Relaxed structures: Ca6ZrSe8

In Ca6ZrSe8, one Se atom in 16 (6-fold site) was replaced by P, Br or I. All runs used one cell of 30 atoms, in which the atoms and the lattice relaxed.

Ca6ZrSe8 (I4/mmm), relaxed in r2SCAN:
{"group": "I4/mmm", "cell": {"a": 8.329, "c": 11.778}, "sites": [["Ca", "4c", 0, 0.5, 0], ["Ca", "8f", 0.25, 0.25, 0.25], ["Se", "4d", 0, 0.5, 0.25], ["Se", "4e", 0, 0, 0.2322], ["Se", "8h", 0.2322, 0.2322, 0], ["Zr", "2a", 0, 0, 0]]}

Ca6ZrSe8 (I4/mmm), relaxed in PBEsol:
{"group": "I4/mmm", "cell": {"a": 8.234, "c": 11.643}, "sites": [["Ca", "4c", 0, 0.5, 0], ["Ca", "8f", 0.25, 0.25, 0.25], ["Se", "4d", 0, 0.5, 0.25], ["Se", "4e", 0, 0, 0.2331], ["Se", "8h", 0.233, 0.233, 0], ["Zr", "2a", 0, 0, 0]]}

Ca6ZrSe8 (I4/mmm), relaxed in r2SCAN+SOC:
{"group": "I4/mmm", "cell": {"a": 8.329, "c": 11.778}, "sites": [["Ca", "4c", 0, 0.5, 0], ["Ca", "8f", 0.25, 0.25, 0.25], ["Se", "4d", 0, 0.5, 0.25], ["Se", "4e", 0, 0, 0.2322], ["Se", "8h", 0.2322, 0.2322, 0], ["Zr", "2a", 0, 0, 0]]}

Ca6ZrSe8 (I4/mmm), relaxed in HSE06:
{"group": "I4/mmm", "cell": {"a": 8.342, "c": 11.793}, "sites": [["Ca", "4c", 0, 0.5, 0], ["Ca", "8f", 0.25, 0.25, 0.25], ["Se", "4d", 0, 0.5, 0.25], ["Se", "4e", 0, 0, 0.2311], ["Se", "8h", 0.2311, 0.2311, 0], ["Zr", "2a", 0, 0, 0]]}

P substituting for Se (6-fold site) in Ca6ZrSe8 (I4/mmm), 1 in 16, relaxed in r2SCAN:
{"group": "P-4m2", "cell": {"a": 8.318, "c": 11.776}, "sites": [["Ca", "2e", 0, 0, 0.254], ["Ca", "2f", 0.5, 0.5, 0.2503], ["Ca", "4h", 0.2497, 0.2497, 0], ["Ca", "4i", 0.2474, 0.2474, 0.5], ["P", "1d", 0, 0, 0.5], ["Se", "1a", 0, 0, 0], ["Se", "1b", 0.5, 0.5, 0], ["Se", "1c", 0.5, 0.5, 0.5], ["Se", "2g", 0, 0.5, 0.0167], ["Se", "2g", 0, 0.5, 0.4813], ["Se", "8l", 0.2326, 0.2685, 0.2496], ["Zr", "2g", 0, 0.5, 0.2483]]}

P substituting for Se (6-fold site) in Ca6ZrSe8 (I4/mmm), 1 in 16, relaxed in PBEsol:
{"group": "P-4m2", "cell": {"a": 8.22, "c": 11.639}, "sites": [["Ca", "2e", 0, 0, 0.2542], ["Ca", "2f", 0.5, 0.5, 0.2504], ["Ca", "4h", 0.2497, 0.2497, 0], ["Ca", "4i", 0.2469, 0.2469, 0.5], ["P", "1d", 0, 0, 0.5], ["Se", "1a", 0, 0, 0], ["Se", "1b", 0.5, 0.5, 0], ["Se", "1c", 0.5, 0.5, 0.5], ["Se", "2g", 0, 0.5, 0.0154], ["Se", "2g", 0, 0.5, 0.4817], ["Se", "8l", 0.2335, 0.2676, 0.2495], ["Zr", "2g", 0, 0.5, 0.2481]]}

P substituting for Se (6-fold site) in Ca6ZrSe8 (I4/mmm), 1 in 16, relaxed in HSE06:
{"group": "P-4m2", "cell": {"a": 8.331, "c": 11.786}, "sites": [["Ca", "2e", 0, 0, 0.2541], ["Ca", "2f", 0.5, 0.5, 0.2503], ["Ca", "4h", 0.2497, 0.2497, 0], ["Ca", "4i", 0.2475, 0.2475, 0.5], ["P", "1d", 0, 0, 0.5], ["Se", "1a", 0, 0, 0], ["Se", "1b", 0.5, 0.5, 0], ["Se", "1c", 0.5, 0.5, 0.5], ["Se", "2g", 0, 0.5, 0.0177], ["Se", "2g", 0, 0.5, 0.4803], ["Se", "8l", 0.2314, 0.2695, 0.2496], ["Zr", "2g", 0, 0.5, 0.2484]]}

Br substituting for Se (6-fold site) in Ca6ZrSe8 (I4/mmm), 1 in 16, relaxed in r2SCAN:
{"group": "P-4m2", "cell": {"a": 8.32, "c": 11.769}, "sites": [["Br", "1d", 0, 0, 0.5], ["Ca", "2e", 0, 0, 0.241], ["Ca", "2f", 0.5, 0.5, 0.2481], ["Ca", "4h", 0.2508, 0.2508, 0], ["Ca", "4i", 0.2577, 0.2577, 0.5], ["Se", "1a", 0, 0, 0], ["Se", "1b", 0.5, 0.5, 0], ["Se", "1c", 0.5, 0.5, 0.5], ["Se", "2g", 0, 0.5, 0.0178], ["Se", "2g", 0, 0.5, 0.4864], ["Se", "8l", 0.2332, 0.2643, 0.2523], ["Zr", "2g", 0, 0.5, 0.2504]]}

Br substituting for Se (6-fold site) in Ca6ZrSe8 (I4/mmm), 1 in 16, relaxed in PBEsol:
{"group": "P-4m2", "cell": {"a": 8.222, "c": 11.628}, "sites": [["Br", "1d", 0, 0, 0.5], ["Ca", "2e", 0, 0, 0.2415], ["Ca", "2f", 0.5, 0.5, 0.2482], ["Ca", "4h", 0.2507, 0.2507, 0], ["Ca", "4i", 0.2573, 0.2573, 0.5], ["Se", "1a", 0, 0, 0], ["Se", "1b", 0.5, 0.5, 0], ["Se", "1c", 0.5, 0.5, 0.5], ["Se", "2g", 0, 0.5, 0.0169], ["Se", "2g", 0, 0.5, 0.4872], ["Se", "8l", 0.2341, 0.2635, 0.2521], ["Zr", "2g", 0, 0.5, 0.2503]]}

I substituting for Se (6-fold site) in Ca6ZrSe8 (I4/mmm), 1 in 16, relaxed in r2SCAN:
{"group": "P-4m2", "cell": {"a": 8.362, "c": 11.826}, "sites": [["Ca", "2e", 0, 0, 0.2363], ["Ca", "2f", 0.5, 0.5, 0.2466], ["Ca", "4h", 0.2514, 0.2514, 0], ["Ca", "4i", 0.262, 0.262, 0.5], ["I", "1d", 0, 0, 0.5], ["Se", "1a", 0, 0, 0], ["Se", "1b", 0.5, 0.5, 0], ["Se", "1c", 0.5, 0.5, 0.5], ["Se", "2g", 0, 0.5, 0.0181], ["Se", "2g", 0, 0.5, 0.4851], ["Se", "8l", 0.2328, 0.2657, 0.2516], ["Zr", "2g", 0, 0.5, 0.2501]]}

I substituting for Se (6-fold site) in Ca6ZrSe8 (I4/mmm), 1 in 16, relaxed in PBEsol:
{"group": "P-4m2", "cell": {"a": 8.263, "c": 11.684}, "sites": [["Ca", "2e", 0, 0, 0.2368], ["Ca", "2f", 0.5, 0.5, 0.2469], ["Ca", "4h", 0.2513, 0.2513, 0], ["Ca", "4i", 0.2616, 0.2616, 0.5], ["I", "1d", 0, 0, 0.5], ["Se", "1a", 0, 0, 0], ["Se", "1b", 0.5, 0.5, 0], ["Se", "1c", 0.5, 0.5, 0.5], ["Se", "2g", 0, 0.5, 0.0173], ["Se", "2g", 0, 0.5, 0.4859], ["Se", "8l", 0.2335, 0.2649, 0.2516], ["Zr", "2g", 0, 0.5, 0.2501]]}

I substituting for Se (6-fold site) in Ca6ZrSe8 (I4/mmm), 1 in 16, relaxed in r2SCAN+SOC:
{"group": "P-4m2", "cell": {"a": 8.362, "c": 11.826}, "sites": [["Ca", "2e", 0, 0, 0.2363], ["Ca", "2f", 0.5, 0.5, 0.2466], ["Ca", "4h", 0.2514, 0.2514, 0], ["Ca", "4i", 0.262, 0.262, 0.5], ["I", "1d", 0, 0, 0.5], ["Se", "1a", 0, 0, 0], ["Se", "1b", 0.5, 0.5, 0], ["Se", "1c", 0.5, 0.5, 0.5], ["Se", "2g", 0, 0.5, 0.0181], ["Se", "2g", 0, 0.5, 0.4851], ["Se", "8l", 0.2328, 0.2657, 0.2516], ["Zr", "2g", 0, 0.5, 0.2501]]}
